Relaxed structures from a DFT study of gaseous SiF(NHMe); name: fluoro(methylamido)silicon

They can include metastable forms and fragments. An ion may have rearranged or come apart. Learned potentials proposed many of the starting structures.

The neutral form of SiF(NHMe) (1 C, 1 F, 4 H, 1 N and 1 Si atoms, singlet), relaxed in ωB97X-D3(BJ):
8
pbc="F F F"
Si -1.565 -0.547 -1.136
F -1.019 0.777 -1.916
C 0.68 0.262 0.469
N -0.446 -0.607 0.144
H 0.554 0.722 1.453
H 1.623 -0.293 0.462
H 0.742 1.054 -0.276
H -0.569 -1.368 0.799

The cation of SiF(NHMe) (1 C, 1 F, 4 H, 1 N and 1 Si atoms, charge +1, doublet), relaxed in ωB97X-D3(BJ):
8
pbc="F F F"
Si 1.36 0.404 1.23
F 2.281 1.087 0.178
C -0.624 -0.167 -0.645
N -0.079 -0.2 0.74
H -0.772 -1.19 -0.989
H 0.079 0.34 -1.305
H -1.569 0.375 -0.637
H -0.677 -0.649 1.427
